Relaxed point defects in Ti4SiN2 (P63/mmc)

Each is one defect in a periodic cell, named by the atoms that it adds and removes. Nearby atoms may have rearranged, and its site needn't be the most stable one. Unless it was free, the lattice is the bulk crystal's, which may come from another functional.

One N vacancy (N35Si18Ti72, net moment 13.1 μB), relaxed in r2SCAN:
125
Lattice="-8.9678 0 0 4.4839 -7.7663 0 0 0 22.3542" pbc="T T T"
Ti -4.466 -6.051 1.211
Ti -1.512 -6.051 1.211
Ti -2.989 -3.479 1.235
Ti -7.473 -0.843 1.211
Ti -4.507 -0.849 1.235
Ti -1.471 -0.849 1.235
Ti 1.495 -6.051 1.25
Ti -5.969 -3.446 1.25
Ti -0.009 -3.446 1.25
N 0.004 -6.904 2.4
N 2.985 -6.904 2.4
N -4.486 -4.311 2.4
N -1.493 -4.311 2.4
N 1.495 -4.315 2.395
N -5.976 -1.73 2.4
N -2.989 -1.726 2.361
N -0.002 -1.73 2.4
Ti -5.959 -5.189 3.555
Ti -0.02 -5.189 3.555
Ti -2.989 -5.117 3.583
Ti -7.473 -2.566 3.555
Ti -4.478 -2.585 3.555
Ti -1.501 -2.585 3.555
Ti -5.926 -0.03 3.583
Ti -2.989 -0.007 3.555
Ti -0.053 -0.03 3.583
Si -4.434 -6.069 5.582
Si -1.544 -6.069 5.582
Si 1.495 -6.024 5.582
Si -5.993 -3.46 5.582
Si 0.015 -3.46 5.582
Si -2.989 -3.429 5.576
Si -4.465 -0.874 5.576
Si -1.514 -0.874 5.576
Si -7.473 -0.806 5.582
Ti 1.495 -7.764 7.611
Ti -2.989 -5.173 7.605
Ti -0.001 -5.178 7.606
Ti 2.99 -5.178 7.606
Ti -4.486 -2.59 7.611
Ti -1.492 -2.59 7.611
Ti 1.495 -2.588 7.606
Ti -5.975 -0.002 7.605
Ti -0.004 -0.002 7.605
N -2.989 -6.903 8.771
N 0 -6.902 8.777
N 2.989 -6.902 8.777
N -4.486 -4.315 8.777
N -1.493 -4.315 8.777
N 1.495 -4.315 8.775
N -5.98 -1.727 8.777
N -2.989 -1.726 8.774
N 0.002 -1.727 8.777
Ti -4.482 -6.042 9.933
Ti -1.496 -6.042 9.933
Ti 1.495 -6.04 9.934
Ti -5.979 -3.452 9.934
Ti -2.989 -3.45 9.933
Ti 0.001 -3.452 9.934
Ti -7.473 -0.861 9.933
Ti -4.483 -0.864 9.933
Ti -1.496 -0.864 9.933
Ti -2.989 -6.903 12.416
Ti 0.002 -6.904 12.422
Ti 2.988 -6.904 12.422
Ti -4.484 -4.313 12.422
Ti -1.494 -4.313 12.422
Ti 1.495 -4.315 12.422
Ti -5.977 -1.727 12.422
Ti -2.989 -1.726 12.423
Ti -0.001 -1.727 12.422
N -4.484 -6.04 13.576
N -1.494 -6.04 13.576
N 1.495 -6.04 13.581
N -5.979 -3.452 13.581
N -2.989 -3.452 13.581
N 0 -3.452 13.581
N -7.473 -0.863 13.576
N -4.484 -0.863 13.581
N -1.495 -0.863 13.581
Ti -4.483 -7.766 14.746
Ti -1.496 -7.766 14.746
Ti -2.989 -5.179 14.746
Ti -0.001 -5.178 14.749
Ti 2.99 -5.178 14.749
Ti 1.495 -2.588 14.749
Ti -4.484 -2.589 14.753
Ti -1.494 -2.589 14.753
Ti -2.989 0.001 14.753
Si -2.989 -6.903 16.772
Si -0.012 -6.904 16.77
Si 3.001 -6.904 16.77
Si -4.478 -4.325 16.77
Si -1.501 -4.325 16.77
Si 1.495 -4.315 16.768
Si -5.984 -1.715 16.77
Si -2.989 -1.726 16.77
Si 0.006 -1.715 16.77
Ti -4.478 -7.763 18.802
Ti -1.5 -7.763 18.802
Ti 1.495 -7.765 18.782
Ti -2.989 -5.184 18.802
Ti 0.001 -5.177 18.786
Ti 2.989 -5.177 18.786
Ti -4.485 -2.589 18.782
Ti -1.494 -2.589 18.782
Ti 1.495 -2.589 18.786
N -4.482 -6.041 19.962
N -1.496 -6.041 19.962
N 1.495 -6.04 19.951
N -5.979 -3.452 19.951
N -2.989 -3.452 19.956
N 0.001 -3.452 19.951
N -7.473 -0.861 19.962
N -4.484 -0.863 19.956
N -1.494 -0.863 19.956
Ti 0.003 -6.897 21.113
Ti 2.987 -6.897 21.113
Ti -4.49 -4.315 21.113
Ti -1.488 -4.315 21.113
Ti 1.495 -4.315 21.119
Ti -5.982 -1.731 21.113
Ti -2.989 -1.726 21.103
Ti 0.004 -1.731 21.113
Ti -2.989 -6.903 21.188
